Relaxed structures from a DFT study of these cases:
- MoOCl4 adsorbed on a full inhibitor layer of butylphosphonic acid (bound by BuPO3H2 → PC4H10O3* + ½ H2; 5.6 per nm²) on bare TiN(100)
- the reaction MoOCl4 → MoOCl3* + Cl* at a full inhibitor layer of butylphosphonic acid (bound by BuPO3H2 → PC4H10O3* + ½ H2; 5.6 per nm²) on bare TiN(100)
- the reaction [C4H9O3P]H* + MoOCl4 → [C4H9O3P]MoOCl3* + HCl at a full inhibitor layer of butylphosphonic acid (bound by BuPO3H2 → PC4H10O3* + ½ H2; 5.6 per nm²) on bare TiN(100)
- MoOCl4 adsorbed on a full inhibitor layer of butylphosphonic acid (bound by BuPO3H2 → PC4H10O3* + ½ H2; 5.6 per nm²), less one molecule per cell, on bare TiN(100)
- the reaction MoOCl4 → MoOCl3* + Cl* at a full inhibitor layer of butylphosphonic acid (bound by BuPO3H2 → PC4H10O3* + ½ H2; 5.6 per nm²), less one molecule per cell, on bare TiN(100)
- the reaction [C4H9O3P]H* + MoOCl4 → [C4H9O3P]MoOCl3* + HCl at a full inhibitor layer of butylphosphonic acid (bound by BuPO3H2 → PC4H10O3* + ½ H2; 5.6 per nm²), less one molecule per cell, on bare TiN(100)

They can include metastable forms and reference structures, such as a clean host or a free molecule. Learned potentials proposed many of the starting structures, and made any amorphous part.

A slab (C40Cl4H100MoN80O31P10Ti80), relaxed in r2SCAN+rVV10 with the first 80 atoms held:
346
Lattice="13.3585 0 0 0 13.3585 0 0 0 32.5" pbc="T T F"
N 0 0 6
N 6.679 0 6
Ti 4.676 0.668 6
Ti 11.355 0.668 6
N 2.672 1.336 6
N 9.351 1.336 6
Ti 0.668 2.004 6
Ti 7.347 2.004 6
N 5.343 2.672 6
N 12.023 2.672 6
Ti 3.34 3.34 6
Ti 10.019 3.34 6
N 1.336 4.008 6
N 8.015 4.008 6
Ti 6.011 4.676 6
Ti 12.691 4.676 6
N 4.008 5.343 6
N 10.687 5.343 6
Ti 2.004 6.011 6
Ti 8.683 6.011 6
N 0 6.679 6
N 6.679 6.679 6
Ti 4.676 7.347 6
Ti 11.355 7.347 6
N 2.672 8.015 6
N 9.351 8.015 6
Ti 0.668 8.683 6
Ti 7.347 8.683 6
N 5.343 9.351 6
N 12.023 9.351 6
Ti 3.34 10.019 6
Ti 10.019 10.019 6
N 1.336 10.687 6
N 8.015 10.687 6
Ti 6.011 11.355 6
Ti 12.691 11.355 6
N 4.008 12.023 6
N 10.687 12.023 6
Ti 2.004 12.691 6
Ti 8.683 12.691 6
Ti 0 0 8.112
Ti 6.679 0 8.112
N 4.676 0.668 8.112
N 11.355 0.668 8.112
Ti 2.672 1.336 8.112
Ti 9.351 1.336 8.112
N 0.668 2.004 8.112
N 7.347 2.004 8.112
Ti 5.343 2.672 8.112
Ti 12.023 2.672 8.112
N 3.34 3.34 8.112
N 10.019 3.34 8.112
Ti 1.336 4.008 8.112
Ti 8.015 4.008 8.112
N 6.011 4.676 8.112
N 12.691 4.676 8.112
Ti 4.008 5.343 8.112
Ti 10.687 5.343 8.112
N 2.004 6.011 8.112
N 8.683 6.011 8.112
Ti 0 6.679 8.112
Ti 6.679 6.679 8.112
N 4.676 7.347 8.112
N 11.355 7.347 8.112
Ti 2.672 8.015 8.112
Ti 9.351 8.015 8.112
N 0.668 8.683 8.112
N 7.347 8.683 8.112
Ti 5.343 9.351 8.112
Ti 12.023 9.351 8.112
N 3.34 10.019 8.112
N 10.019 10.019 8.112
Ti 1.336 10.687 8.112
Ti 8.015 10.687 8.112
N 6.011 11.355 8.112
N 12.691 11.355 8.112
Ti 4.008 12.023 8.112
Ti 10.687 12.023 8.112
N 2.004 12.691 8.112
N 8.683 12.691 8.112
Ti 4.675 0.672 10.227
Ti 11.356 0.666 10.221
Ti 0.667 2.007 10.227
Ti 7.349 2.002 10.221
Ti 3.341 3.337 10.22
Ti 10.019 3.343 10.227
Ti 6.011 4.679 10.227
Ti 12.692 4.674 10.221
Ti 2.003 6.015 10.227
Ti 8.685 6.009 10.221
Ti 4.677 7.345 10.22
Ti 11.355 7.351 10.228
Ti 0.669 8.681 10.221
Ti 7.348 8.687 10.226
Ti 3.339 10.023 10.226
Ti 10.021 10.017 10.221
Ti 6.013 11.353 10.22
Ti 12.69 11.358 10.227
Ti 2.005 12.688 10.22
Ti 8.683 12.694 10.227
N 0.002 0.002 10.257
N 6.679 0 10.257
N 2.671 1.335 10.256
N 9.353 1.338 10.258
N 5.346 2.674 10.257
N 12.022 2.671 10.257
N 1.338 4.009 10.256
N 8.015 4.007 10.257
N 4.007 5.343 10.257
N 10.689 5.345 10.258
N -0.001 6.679 10.257
N 6.682 6.681 10.257
N 2.674 8.017 10.257
N 9.351 8.015 10.257
N 5.343 9.351 10.255
N 12.025 9.353 10.258
N 1.335 10.686 10.257
N 8.018 10.689 10.257
N 4.01 12.025 10.257
N 10.686 12.022 10.257
N 4.668 0.686 12.301
N 11.361 0.651 12.282
N 0.66 2.021 12.3
N 7.354 1.987 12.281
N 3.346 3.322 12.279
N 10.011 3.357 12.301
N 6.004 4.693 12.301
N 12.697 4.659 12.281
N 1.997 6.029 12.301
N 8.69 5.994 12.282
N 4.683 7.33 12.281
N 11.348 7.365 12.302
N 0.675 8.666 12.282
N 7.341 8.701 12.3
N 3.332 10.037 12.298
N 10.026 10.002 12.282
N 6.019 11.339 12.279
N 12.683 11.372 12.301
N 2.011 12.673 12.28
N 8.676 12.708 12.302
Ti 6.685 0 12.385
Ti 13.357 0.002 12.366
Ti 2.677 1.336 12.384
Ti 9.35 1.339 12.368
Ti 5.343 2.674 12.367
Ti 12.027 2.672 12.385
Ti 1.334 4.01 12.365
Ti 8.021 4.008 12.385
Ti 4.013 5.343 12.384
Ti 10.687 5.347 12.369
Ti 0.006 6.68 12.387
Ti 6.679 6.683 12.368
Ti 2.672 8.018 12.368
Ti 9.356 8.016 12.386
Ti 5.351 9.354 12.379
Ti 12.022 9.354 12.369
Ti 1.341 10.687 12.387
Ti 8.015 10.69 12.368
Ti 4.007 12.026 12.368
Ti 10.691 12.023 12.387
O 2.486 1.203 14.344
O 11.837 2.542 14.346
O 7.833 3.876 14.346
O 3.824 5.201 14.343
O 13.177 6.55 14.347
O 9.169 7.884 14.346
O 5.165 9.238 14.335
O 1.151 10.558 14.347
O 10.502 11.891 14.349
O 6.498 13.227 14.345
O 0.2 0.093 14.426
O 9.551 1.435 14.433
O 5.547 2.767 14.428
O 1.533 4.1 14.424
O 10.891 5.442 14.433
O 6.882 6.778 14.43
O 2.88 8.116 14.426
O 12.224 9.449 14.431
O 8.216 10.786 14.432
O 4.21 12.121 14.429
P 1.302 0.821 15.224
P 10.655 2.162 15.229
P 6.649 3.495 15.227
P 2.641 4.819 15.224
P 11.995 6.169 15.231
P 7.986 7.503 15.229
P 3.986 8.847 15.218
P 13.327 10.177 15.23
P 9.32 11.511 15.232
P 5.314 12.848 15.228
H 8.91 0.251 15.284
H 4.907 1.588 15.274
H 0.887 2.919 15.271
H 10.249 4.262 15.284
H 6.242 5.595 15.277
H 2.24 6.919 15.279
H 11.584 8.268 15.282
H 7.575 9.602 15.28
H 3.566 10.941 15.284
H 12.913 12.274 15.277
O 4.754 0.8 15.874
O 0.737 2.129 15.87
O 10.099 3.472 15.882
O 6.088 4.805 15.874
O 2.087 6.129 15.875
O 11.435 7.478 15.882
O 7.429 8.813 15.879
O 3.422 10.148 15.879
O 12.766 11.486 15.878
O 8.764 12.82 15.884
H 11.312 0.17 16.311
H 7.304 1.505 16.316
H 3.296 2.817 16.287
H 12.652 4.178 16.316
H 8.65 5.511 16.301
H 4.663 6.851 16.251
H 0.624 8.187 16.318
H 9.975 9.517 16.312
H 5.967 10.858 16.323
H 1.963 12.191 16.307
C 11.181 1.203 16.642
C 7.172 2.539 16.643
C 3.16 3.846 16.629
C 12.524 5.212 16.644
C 8.511 6.541 16.64
C 4.523 7.875 16.608
C 0.494 9.222 16.645
C 9.841 10.549 16.645
C 5.836 11.894 16.645
C 1.828 13.223 16.638
H 2.821 0.258 16.866
H 12.176 1.593 16.868
H 8.166 2.931 16.87
H 4.153 4.238 16.864
H 0.161 5.602 16.865
H 9.502 6.936 16.873
H 5.511 8.267 16.854
H 1.491 9.612 16.867
H 10.835 10.94 16.877
H 6.831 12.286 16.871
H 2.608 7.613 17.588
H 9.3 0.907 17.681
H 5.294 2.232 17.682
H 1.288 3.497 17.665
H 10.652 4.91 17.697
H 6.627 6.225 17.667
H 11.979 8.921 17.695
H 7.955 10.252 17.675
H 3.958 11.591 17.684
H 13.306 12.919 17.675
C 3.628 7.9 17.845
C 10.305 1.273 17.895
C 6.292 2.614 17.894
C 2.276 3.903 17.879
C 11.654 5.287 17.902
C 7.628 6.592 17.89
C 12.982 9.298 17.902
C 8.959 10.613 17.896
C 4.955 11.979 17.894
C 0.95 13.288 17.891
H 0.849 0.971 18.212
H 10.207 2.316 18.214
H 6.178 3.66 18.198
H 2.138 4.945 18.176
H 11.547 6.333 18.211
H 7.523 7.629 18.225
H 3.583 8.916 18.25
H 12.875 10.343 18.21
H 8.861 11.655 18.219
H 4.838 13.029 18.185
H 4.359 5.971 18.438
H 8.416 4.738 18.635
H 7.082 0.787 18.699
H 3.118 2.102 18.69
H 12.441 3.454 18.698
H 0.407 7.463 18.689
H 9.724 8.759 18.665
H 5.735 10.162 18.74
H 1.732 11.44 18.66
H 11.073 12.781 18.671
C 4.155 6.943 18.905
C 10.908 0.448 19.027
C 6.902 1.815 19.04
C 2.903 3.124 19.031
C 12.273 4.484 19.041
C 8.229 5.752 19.014
C 0.24 8.49 19.039
C 9.553 9.782 19.028
C 1.558 12.463 19.02
C 5.561 11.2 19.056
H 11.9 0.843 19.27
H 7.888 2.229 19.279
H 3.872 3.569 19.28
H 13.264 4.889 19.27
H 9.212 6.158 19.276
H 5.115 7.306 19.285
H 1.232 8.892 19.272
H 10.543 10.176 19.282
H 6.55 11.612 19.285
H 2.546 12.864 19.265
H 2.218 6.39 19.73
H 6.378 5.246 20.036
H 5.063 1.346 20.092
H 1.069 2.602 20.071
H 10.445 4.028 20.121
C 3.19 6.764 20.06
H 11.772 8.023 20.117
H 7.702 9.305 20.067
H 3.726 10.74 20.125
H 13.077 11.988 20.071
H 9.066 13.346 20.08
C 10.048 0.423 20.281
C 6.038 1.796 20.293
C 2.034 3.074 20.279
C 11.427 4.472 20.304
C 7.353 5.687 20.255
C 12.754 8.467 20.303
C 8.681 9.743 20.274
C 4.693 11.216 20.304
C 0.702 12.42 20.277
H 3.006 7.718 20.558
H 4.503 12.239 20.64
H 0.545 0.064 20.682
H 9.888 1.431 20.671
H 5.864 2.806 20.673
H 1.839 4.074 20.673
H 11.267 5.485 20.681
H 7.17 6.679 20.673
H 12.595 9.478 20.688
H 8.513 10.747 20.671
H 3.584 6.049 20.784
H 7.818 5.085 21.039
H 6.512 1.221 21.09
H 2.521 2.506 21.074
H 11.913 3.902 21.098
H 13.246 7.894 21.092
H 9.147 9.151 21.064
H 5.164 10.676 21.126
H 1.175 11.816 21.053
H 10.519 13.193 21.071
Cl 5.46 8.205 22.429
Cl 2.447 9.272 22.657
Cl 1.49 6.24 23.047
Cl 4.529 5.227 23.112
Mo 3.523 7.318 23.384
O 3.652 7.572 25.005

A slab (C40Cl4H100MoN80O31P10Ti80), relaxed in r2SCAN+rVV10 with the first 80 atoms held:
346
Lattice="13.3585 0 0 0 13.3585 0 0 0 32.5" pbc="T T F"
N 0 0 6
N 6.679 0 6
Ti 4.676 0.668 6
Ti 11.355 0.668 6
N 2.672 1.336 6
N 9.351 1.336 6
Ti 0.668 2.004 6
Ti 7.347 2.004 6
N 5.343 2.672 6
N 12.023 2.672 6
Ti 3.34 3.34 6
Ti 10.019 3.34 6
N 1.336 4.008 6
N 8.015 4.008 6
Ti 6.011 4.676 6
Ti 12.691 4.676 6
N 4.008 5.343 6
N 10.687 5.343 6
Ti 2.004 6.011 6
Ti 8.683 6.011 6
N 0 6.679 6
N 6.679 6.679 6
Ti 4.676 7.347 6
Ti 11.355 7.347 6
N 2.672 8.015 6
N 9.351 8.015 6
Ti 0.668 8.683 6
Ti 7.347 8.683 6
N 5.343 9.351 6
N 12.023 9.351 6
Ti 3.34 10.019 6
Ti 10.019 10.019 6
N 1.336 10.687 6
N 8.015 10.687 6
Ti 6.011 11.355 6
Ti 12.691 11.355 6
N 4.008 12.023 6
N 10.687 12.023 6
Ti 2.004 12.691 6
Ti 8.683 12.691 6
Ti 0 0 8.112
Ti 6.679 0 8.112
N 4.676 0.668 8.112
N 11.355 0.668 8.112
Ti 2.672 1.336 8.112
Ti 9.351 1.336 8.112
N 0.668 2.004 8.112
N 7.347 2.004 8.112
Ti 5.343 2.672 8.112
Ti 12.023 2.672 8.112
N 3.34 3.34 8.112
N 10.019 3.34 8.112
Ti 1.336 4.008 8.112
Ti 8.015 4.008 8.112
N 6.011 4.676 8.112
N 12.691 4.676 8.112
Ti 4.008 5.343 8.112
Ti 10.687 5.343 8.112
N 2.004 6.011 8.112
N 8.683 6.011 8.112
Ti 0 6.679 8.112
Ti 6.679 6.679 8.112
N 4.676 7.347 8.112
N 11.355 7.347 8.112
Ti 2.672 8.015 8.112
Ti 9.351 8.015 8.112
N 0.668 8.683 8.112
N 7.347 8.683 8.112
Ti 5.343 9.351 8.112
Ti 12.023 9.351 8.112
N 3.34 10.019 8.112
N 10.019 10.019 8.112
Ti 1.336 10.687 8.112
Ti 8.015 10.687 8.112
N 6.011 11.355 8.112
N 12.691 11.355 8.112
Ti 4.008 12.023 8.112
Ti 10.687 12.023 8.112
N 2.004 12.691 8.112
N 8.683 12.691 8.112
Ti 4.675 0.673 10.226
Ti 11.356 0.665 10.219
Ti 0.667 2.008 10.227
Ti 7.348 2.001 10.222
Ti 3.342 3.338 10.222
Ti 10.018 3.345 10.226
Ti 6.01 4.681 10.231
Ti 12.69 4.674 10.22
Ti 2.005 6.015 10.227
Ti 8.687 6.01 10.222
Ti 4.677 7.344 10.222
Ti 11.355 7.349 10.223
Ti 0.67 8.679 10.22
Ti 7.345 8.686 10.227
Ti 3.339 10.021 10.227
Ti 10.02 10.016 10.22
Ti 6.014 11.352 10.22
Ti 12.69 11.357 10.224
Ti 2.006 12.687 10.219
Ti 8.682 12.694 10.225
N 0.002 0.001 10.254
N 6.678 0 10.255
N 2.671 1.336 10.256
N 9.353 1.338 10.255
N 5.346 2.675 10.257
N 12.022 2.671 10.257
N 1.337 4.009 10.258
N 8.013 4.008 10.255
N 4.007 5.343 10.259
N 10.688 5.345 10.26
N 0 6.678 10.258
N 6.682 6.681 10.259
N 2.675 8.016 10.259
N 9.35 8.015 10.256
N 5.343 9.35 10.257
N 12.025 9.352 10.257
N 1.335 10.685 10.257
N 8.017 10.688 10.256
N 4.01 12.024 10.255
N 10.686 12.022 10.256
N 4.669 0.688 12.3
N 11.362 0.65 12.279
N 0.658 2.021 12.302
N 7.355 1.99 12.288
N 3.345 3.321 12.283
N 10.009 3.358 12.301
N 6.008 4.694 12.314
N 12.698 4.657 12.275
N 1.996 6.029 12.301
N 8.69 5.995 12.283
N 4.683 7.329 12.282
N 11.349 7.369 12.288
N 0.675 8.663 12.279
N 7.34 8.701 12.301
N 3.332 10.036 12.303
N 10.026 10.002 12.281
N 6.019 11.338 12.281
N 12.681 11.37 12.297
N 2.011 12.67 12.275
N 8.676 12.708 12.297
Ti 6.685 0.005 12.382
Ti 13.354 0 12.36
Ti 2.678 1.337 12.381
Ti 9.349 1.333 12.359
Ti 5.347 2.677 12.364
Ti 12.025 2.674 12.387
Ti 1.335 4.009 12.371
Ti 8.016 4.008 12.36
Ti 4.014 5.342 12.393
Ti 10.682 5.344 12.403
Ti 0.01 6.681 12.396
Ti 6.678 6.682 12.372
Ti 2.673 8.015 12.375
Ti 9.356 8.017 12.386
Ti 5.35 9.353 12.388
Ti 12.02 9.353 12.369
Ti 1.342 10.686 12.387
Ti 8.013 10.691 12.366
Ti 4.009 12.027 12.361
Ti 10.692 12.021 12.384
O 2.485 1.187 14.335
O 13.187 6.542 14.343
O 9.167 7.896 14.346
O 5.164 9.216 14.341
O 1.141 10.543 14.338
O 10.5 11.893 14.344
O 6.503 13.241 14.345
O 0.195 0.072 14.411
O 9.555 1.406 14.415
O 11.819 2.553 14.351
O 5.558 2.791 14.436
O 7.856 3.883 14.399
O 1.524 4.113 14.429
O 3.815 5.204 14.352
O 10.891 5.47 14.368
O 6.886 6.78 14.438
O 2.882 8.099 14.436
O 12.218 9.429 14.424
O 8.212 10.792 14.428
O 4.218 12.136 14.418
P 1.297 0.801 15.209
P 10.639 2.151 15.224
P 2.637 4.816 15.239
P 11.985 6.136 15.205
P 7.986 7.516 15.233
P 3.974 8.852 15.226
P 13.321 10.155 15.225
H 3.58 10.963 15.222
P 9.318 11.513 15.229
P 5.316 12.862 15.223
H 8.897 0.248 15.276
H 4.906 1.601 15.272
H 0.886 2.904 15.254
P 6.635 3.516 15.26
H 9.307 3.808 15.25
H 6.23 5.622 15.293
H 2.239 6.912 15.328
H 11.572 8.229 15.291
H 7.568 9.615 15.274
H 12.903 12.25 15.262
O 0.722 2.108 15.84
O 3.403 10.179 15.823
O 4.751 0.812 15.868
O 9.975 3.416 15.868
O 6.079 4.831 15.893
O 2.105 6.121 15.925
O 11.445 7.44 15.889
O 7.422 8.826 15.875
O 12.755 11.465 15.866
O 8.762 12.822 15.883
H 3.311 2.795 16.229
H 12.599 4.111 16.239
H 11.359 0.199 16.315
H 7.276 1.523 16.35
H 8.692 5.547 16.328
H 0.627 8.169 16.324
H 9.968 9.52 16.317
H 5.963 10.873 16.323
H 1.966 12.169 16.276
H 4.554 6.894 16.448
C 11.2 1.229 16.647
C 3.145 3.803 16.616
C 12.509 5.141 16.591
C 0.49 9.205 16.643
C 9.834 10.555 16.643
C 5.834 11.911 16.642
C 1.82 13.196 16.618
C 7.135 2.555 16.683
C 8.529 6.577 16.651
C 4.491 7.958 16.685
H 0.16 5.498 16.807
H 2.809 0.237 16.856
H 12.187 1.637 16.874
H 8.125 2.936 16.942
H 4.122 4.202 16.896
H 9.521 6.987 16.858
H 5.511 8.313 16.853
H 1.48 9.605 16.871
H 10.828 10.944 16.878
H 6.829 12.3 16.868
H 1.248 3.386 17.584
H 13.296 12.861 17.642
H 9.31 0.919 17.668
H 5.254 2.226 17.711
H 10.65 4.863 17.66
H 11.961 8.91 17.664
H 7.942 10.268 17.666
H 3.96 11.598 17.685
C 2.231 3.772 17.846
H 6.693 6.212 17.762
H 2.661 7.785 17.836
C 10.315 1.276 17.895
C 6.247 2.618 17.927
C 11.659 5.222 17.861
C 7.687 6.631 17.929
C 3.653 8.232 17.94
C 12.959 9.289 17.887
C 8.945 10.632 17.888
C 4.954 11.996 17.893
C 0.934 13.241 17.866
H 3.51 9.311 18.033
H 0.819 0.919 18.194
H 10.218 2.314 18.232
H 6.124 3.661 18.239
H 2.085 4.788 18.217
H 11.574 6.267 18.176
H 7.551 7.674 18.232
H 12.843 10.339 18.178
H 8.845 11.677 18.2
H 4.827 13.044 18.182
H 3.071 1.916 18.519
H 4.557 5.66 18.513
H 12.421 3.372 18.649
H 1.743 11.398 18.618
H 11.06 12.765 18.647
H 7.056 0.794 18.723
H 8.593 4.842 18.699
H 9.707 8.787 18.676
H 5.788 10.197 18.711
H 0.366 7.468 18.754
C 2.835 2.902 18.943
C 10.909 0.43 19.016
C 12.28 4.406 18.991
C 8.393 5.866 19.045
C 9.539 9.814 19.027
C 5.579 11.22 19.048
C 1.544 12.412 18.992
C 6.868 1.819 19.069
C 0.174 8.505 19.064
H 13.282 4.791 19.206
H 9.376 6.319 19.209
C 4.309 7.706 19.212
H 5.367 7.995 19.23
H 11.906 0.81 19.263
H 7.851 2.241 19.306
H 3.791 3.332 19.257
H 1.147 8.92 19.35
H 10.53 10.21 19.27
H 6.553 11.66 19.289
H 2.52 12.83 19.258
C 4.172 6.205 19.38
H 3.122 5.934 19.511
H 0.965 2.323 19.887
H 11.643 8.052 20.031
H 13.051 11.899 20.002
H 5.04 1.319 20.126
H 10.459 3.999 20.107
H 3.851 8.206 20.069
H 7.692 9.36 20.081
H 3.741 10.711 20.09
H 9.056 13.349 20.059
C 1.938 2.741 20.16
C 0.67 12.33 20.235
C 10.047 0.401 20.269
C 6.007 1.789 20.323
C 11.457 4.416 20.27
H 6.712 5.23 20.262
H 4.708 5.851 20.259
C 12.605 8.517 20.27
C 8.676 9.792 20.279
C 4.709 11.175 20.295
C 7.625 5.82 20.355
H 11.335 5.433 20.65
H 12.407 9.54 20.601
H 9.91 1.405 20.676
H 5.811 2.796 20.699
H 1.763 3.698 20.652
H 7.336 6.819 20.688
H 8.52 10.8 20.67
H 4.521 12.179 20.684
H 0.502 13.319 20.667
H 2.394 2.078 20.898
H 1.135 11.705 21
H 10.505 13.147 21.048
H 6.494 1.227 21.122
H 11.944 3.833 21.053
H 8.227 5.371 21.147
H 13.046 7.979 21.107
H 9.145 9.201 21.068
H 5.182 10.592 21.088
Cl 1.156 5.915 21.947
Cl 2.31 8.865 22.24
Cl 3.992 4.665 22.689
Cl 5.203 7.622 22.731
Mo 3.057 6.779 22.996
O 2.725 6.82 24.609
